Relaxed structures from a DFT study of 4H-SiC (P63mc) with Al on 1.56% of the Si sites (7.6×10²⁰ cm⁻³); periodic array of neutral dopants, site beside 4 C (hexagonal), at the undoped r2SCAN lattice

They can include metastable forms, forms that only their symmetry keeps from distorting, and reference structures, such as a clean host or a free molecule. Many lattices were held, and may come from another functional.

A doped cell (1 Al, 64 C and 63 Si atoms), relaxed in r2SCAN on the undoped crystal's lattice:
128
Lattice="0 0 10.0772 12.3113 0 0 -6.1556 10.6619 0" pbc="T T T"
Si 0.01 0.006 0.009
Si 3.078 0.001 0.001
Si 6.155 0.001 0.001
Si 9.224 0.006 0.009
Si 1.54 2.665 0.001
Si 7.693 2.665 0.001
Si 10.772 2.662 0.004
Si -3.078 5.331 0.001
Si 0.001 5.331 0.001
Si 3.079 5.33 0.001
Si 6.155 5.33 0.001
Si -1.539 7.997 0.001
Si 1.542 7.998 0.004
Si 4.617 7.985 0.009
Si 7.691 7.998 0.004
C 0.071 0.041 1.86
C 3.09 0 1.888
C 6.144 0 1.888
C 9.162 0.041 1.86
C -1.539 2.665 1.89
C 1.545 2.676 1.888
C 4.617 2.665 1.886
C 7.689 2.676 1.888
C -3.077 5.331 1.888
C -0.001 5.331 1.888
C 3.072 5.321 1.888
C 6.162 5.321 1.888
C 4.617 7.914 1.86
C -4.617 7.997 1.89
C -1.539 7.995 1.888
C 1.539 7.997 1.89
Si 0.009 1.77 2.515
Si 3.078 1.777 2.518
Si 6.156 1.777 2.518
Si 9.225 1.77 2.515
Si -1.539 4.44 2.52
Si 1.538 4.443 2.52
Si 4.617 4.443 2.518
Si 7.696 4.443 2.52
Si -3.08 7.109 2.52
Si 0.002 7.109 2.52
Si 3.088 7.104 2.515
Si 6.146 7.104 2.515
Si -4.618 9.784 2.515
Si -1.539 9.772 2.52
Si 1.54 9.784 2.515
Al 4.617 9.773 2.526
C 0.001 1.776 4.414
C 3.078 1.777 4.413
C 6.156 1.777 4.413
C 9.233 1.776 4.414
C -1.539 4.443 4.414
C 1.538 4.443 4.414
C 4.617 4.442 4.413
C 7.695 4.443 4.414
C -3.077 7.108 4.414
C 0 7.108 4.414
C 3.079 7.108 4.414
C 6.154 7.108 4.414
C -4.618 9.775 4.414
C -1.539 9.772 4.414
C 1.54 9.775 4.414
C 4.617 9.773 4.5
Si 1.537 2.664 5.036
Si 4.617 2.665 5.036
Si 7.697 2.664 5.036
Si 10.772 2.662 5.036
Si -3.078 5.331 5.038
Si 0 5.331 5.038
Si 3.078 5.333 5.036
Si 6.156 5.333 5.036
Si -1.539 7.997 5.038
Si 1.542 7.998 5.036
Si 4.617 8.008 5.05
Si 7.692 7.998 5.036
Si -3.08 10.661 5.036
Si 0.002 10.661 5.036
Si 3.088 10.656 5.05
Si 6.146 10.656 5.05
C 0.009 0.005 6.941
C 3.08 -0.001 6.924
C 6.154 -0.001 6.924
C 9.225 0.005 6.941
C -1.539 2.665 6.926
C 1.539 2.667 6.924
C 4.617 2.665 6.924
C 7.694 2.667 6.924
C -3.078 5.331 6.927
C 0 5.331 6.927
C 3.076 5.33 6.924
C 6.157 5.33 6.924
C -4.617 7.997 6.926
C -1.539 7.996 6.927
C 1.54 7.997 6.926
C 4.617 7.987 6.941
Si 1.544 0.891 7.559
Si 4.617 0.888 7.555
Si 7.689 0.891 7.559
Si 10.772 0.887 7.565
Si 0 3.553 7.558
Si 3.077 3.554 7.555
Si 6.156 3.554 7.555
Si 9.234 3.553 7.558
Si -1.539 6.219 7.558
Si 1.539 6.22 7.558
Si 4.617 6.214 7.559
Si 7.694 6.22 7.558
Si -3.079 8.885 7.558
Si 0.001 8.885 7.558
Si 3.079 8.886 7.565
Si 6.154 8.886 7.565
C 1.549 0.895 9.443
C 4.617 0.889 9.449
C 7.684 0.895 9.443
C 3.078 3.554 9.449
C 6.155 3.554 9.449
C 4.617 6.207 9.443
C 10.772 0.889 9.456
C 0 3.554 9.452
C 9.233 3.554 9.452
C -1.539 6.219 9.453
C 1.539 6.219 9.452
C 7.694 6.219 9.452
C -3.078 8.885 9.452
C 0 8.885 9.452
C 3.078 8.885 9.456
C 6.156 8.885 9.456
Si 4.617 2.665 10.076

A doped cell (1 Al, 64 C and 63 Si atoms), relaxed in r2SCAN on the undoped crystal's lattice:
128
Lattice="0 0 10.0772 12.3113 0 0 -6.1556 10.6619 0" pbc="T T T"
Si 4.616 2.665 0
Si 7.695 2.665 0
Si -3.076 5.332 0.002
Si 3.076 5.332 0.002
Si 6.156 5.332 0
Si 0 10.66 0.002
C 3.077 -0.001 1.889
C 6.156 -0.001 1.889
C 9.234 -0.001 1.889
C -1.538 2.665 1.889
C 1.538 2.665 1.889
C 4.617 2.665 1.889
C 7.695 2.665 1.889
C -3.077 5.331 1.889
C 0 5.331 1.886
C 3.077 5.331 1.889
C 6.156 5.331 1.889
C -4.617 7.997 1.889
C -1.539 7.996 1.886
C 1.539 7.996 1.886
C 4.617 7.997 1.889
C 0 0 1.971
Si 0 1.765 2.53
Si 3.075 1.776 2.518
Si 6.156 1.777 2.519
Si 9.236 1.776 2.518
Si -1.538 4.44 2.518
Si 1.538 4.44 2.518
Si 4.616 4.443 2.519
Si 7.695 4.443 2.519
Si -3.079 7.11 2.518
Si 0 7.108 2.518
Si 3.079 7.11 2.518
Si 6.156 7.111 2.518
Si -4.627 9.779 2.53
Si -1.541 9.774 2.518
Si 1.541 9.774 2.518
Si 4.627 9.779 2.53
C 0 1.786 4.427
C 3.078 1.777 4.414
C 6.156 1.777 4.414
C 9.234 1.777 4.414
C -1.539 4.445 4.411
C 1.539 4.445 4.411
C 4.617 4.442 4.414
C 7.694 4.442 4.414
C -3.076 7.107 4.411
C 0 7.108 4.412
C 3.076 7.107 4.411
C 6.156 7.108 4.414
C -4.609 9.769 4.427
C -1.537 9.772 4.411
C 1.537 9.772 4.411
C 4.609 9.769 4.427
Si 0 0 5.043
Si 6.156 0 5.037
Si -1.538 2.668 5.04
Si 1.538 2.668 5.04
Si 4.615 2.665 5.039
Si 7.696 2.665 5.039
Si -3.078 5.331 5.037
Si 0 5.331 5.037
Si 3.078 5.331 5.037
Si 6.156 5.332 5.039
Si -4.614 7.996 5.04
Si -1.539 7.997 5.037
Si 1.539 7.997 5.037
Si 4.614 7.996 5.04
Si -3.076 10.66 5.04
Si 3.076 10.66 5.04
C 0 0 6.935
C 6.156 0 6.925
C -1.541 2.672 6.922
C 1.541 2.672 6.922
C 4.617 2.665 6.927
C 7.695 2.665 6.927
C -3.077 5.331 6.925
C 0 5.332 6.925
C 3.077 5.331 6.925
C 6.156 5.331 6.927
C -4.612 7.992 6.922
C -1.538 7.996 6.925
C 1.538 7.996 6.925
C 4.612 7.992 6.922
C -3.072 10.66 6.922
C 3.072 10.66 6.922
Si 1.55 0.895 7.567
Si 4.618 0.888 7.561
Si 7.694 0.888 7.561
Si 10.761 0.895 7.567
Si 0 3.553 7.558
Si 3.078 3.555 7.561
Si 6.156 3.554 7.559
Si 9.233 3.555 7.561
Si -1.539 6.219 7.557
Si 1.539 6.219 7.557
Si 4.616 6.219 7.561
Si 7.696 6.219 7.561
Si -3.079 8.886 7.558
Si 0 8.885 7.557
Si 3.079 8.886 7.558
Si 6.156 8.872 7.567
C 1.615 0.932 9.421
C 10.697 0.932 9.421
C 6.156 8.797 9.421
C 4.629 0.888 9.454
C 7.682 0.888 9.454
C 0 3.554 9.451
C 3.083 3.565 9.454
C 6.156 3.554 9.453
C 9.228 3.565 9.454
C -1.538 6.22 9.451
C 1.538 6.22 9.451
C 4.61 6.209 9.454
C 7.702 6.209 9.454
C -3.078 8.885 9.451
C 0 8.884 9.451
C 3.078 8.885 9.451
Al 0 0 10.073
Si 3.077 0.009 10.072
Si 9.235 0.009 10.072
Si 1.546 2.66 10.072
Si 10.765 2.66 10.072
Si 0 5.329 10.075
Si -1.541 7.998 10.075
Si 1.541 7.998 10.075
Si 4.625 7.993 10.072
Si 7.686 7.993 10.072
